Relaxed structures: Fd-3m La2Hf2O7(110) on Fd-3m C(110)

1 cell of La2Hf2O7(110) on 9 of C(110), with [1-10] along [1-1-4]; the film is strained by −0.6% and −0.6% in the plane and +0.5% along its normal. The learned potential PET-MAD placed the film on the substrate, for up to three pairs of terminations. DFT then relaxed up to 6 Å on each side of the interface, with the rest of the substrate held and the rest of the film rigid, and the same atoms of each slab alone.

The strained slab of Fd-3m La2Hf2O7(110) alone (20 Hf, 20 La and 70 O atoms), relaxed in r2SCAN+rVV10:
110
Lattice="2.5165 7.1176 0 -10.0658 3.5588 0 0 0 33.6" pbc="T T F"
O -3.782 2.907 7.084
O -2.657 6.095 7.083
La -0.577 7.577 7.284
Hf -2.171 4.132 7.431
O -1.237 2.244 7.641
O -0.259 5.013 7.642
O 1.278 6.917 8.841
La -5.153 3.164 9.069
La -3.881 6.759 9.065
O -1.772 7.994 9.128
Hf -0.231 1.539 9.25
O -2.799 4.354 9.247
Hf 0.967 4.93 9.249
O -5.668 5.368 9.15
O -8.818 6.483 9.158
O -4.717 9.036 9.154
O -9.046 4.191 10.63
O -7.556 8.408 10.63
O -1.341 2.142 10.744
O -0.275 5.158 10.744
La -7.051 5.858 10.875
Hf -5.722 9.391 10.905
Hf -2.079 4.1 11.182
La -0.906 7.688 11.21
O -3.807 3.065 11.446
O -6.555 3.337 11.437
O -2.772 5.991 11.445
O -5.083 7.506 11.436
O -8.27 6.289 12.929
O -6.583 9.695 12.949
La -0.061 1.353 12.985
Hf -5.217 3.217 12.988
O -1.186 3.785 12.982
La 1.217 4.968 12.984
O -5.339 5.252 13.02
Hf -3.966 6.757 12.987
O 0.512 7.187 12.986
O -2.478 8.244 12.987
O -3.805 3.061 14.546
O -6.541 3.322 14.547
O -2.772 5.99 14.546
O -5.058 7.511 14.545
Hf -2.028 4.081 14.886
La -7.06 5.861 14.887
La -0.77 7.64 14.886
Hf -5.8 9.419 14.887
O -1.283 2.171 15.226
O -9.062 4.211 15.229
O -0.25 5.1 15.228
O -7.578 8.402 15.23
Hf -0.14 1.413 16.794
La -5.173 3.191 16.795
O -2.834 4.366 16.795
Hf 1.118 4.971 16.795
O -5.81 5.419 16.795
O -8.761 6.461 16.793
La -3.915 6.749 16.795
O 0.932 7.04 16.798
O -2.02 8.081 16.795
O -4.995 9.131 16.794
O -1.283 2.173 18.36
O -9.063 4.21 18.362
O -0.25 5.101 18.362
O -7.579 8.399 18.361
Hf -2.026 4.081 18.703
La -7.061 5.861 18.702
La -0.769 7.641 18.702
Hf -5.803 9.419 18.702
O -3.803 3.064 19.046
O -6.541 3.321 19.044
O -2.771 5.991 19.044
O -5.058 7.51 19.042
La -0.14 1.411 20.61
Hf -5.173 3.192 20.61
O -1.22 3.792 20.61
La 1.118 4.97 20.61
O -5.359 5.261 20.613
O -8.311 6.302 20.61
Hf -3.915 6.751 20.609
O 0.481 7.198 20.61
O -2.47 8.241 20.608
O -6.608 9.704 20.611
O -6.542 3.316 22.142
O -2.745 6 22.148
O -5.061 7.515 22.139
O -3.792 3.04 22.15
Hf -2.087 4.102 22.442
La -0.911 7.687 22.416
Hf -5.742 9.398 22.633
La -7.036 5.858 22.655
O -1.326 2.158 22.838
O -0.273 5.136 22.84
O -9.047 4.199 22.945
O -7.562 8.405 22.946
Hf -0.225 1.543 24.342
O -2.83 4.364 24.342
Hf 0.969 4.924 24.346
O -5.682 5.375 24.398
O -8.812 6.482 24.431
O -4.738 9.045 24.416
La -5.201 3.172 24.525
La -3.925 6.787 24.538
O -1.78 7.996 24.473
O 1.243 6.93 24.717
O -1.247 2.253 25.94
O -0.274 5.014 25.939
Hf -2.19 4.141 26.158
La -0.592 7.591 26.304
O -3.806 2.918 26.505
O -2.687 6.1 26.509
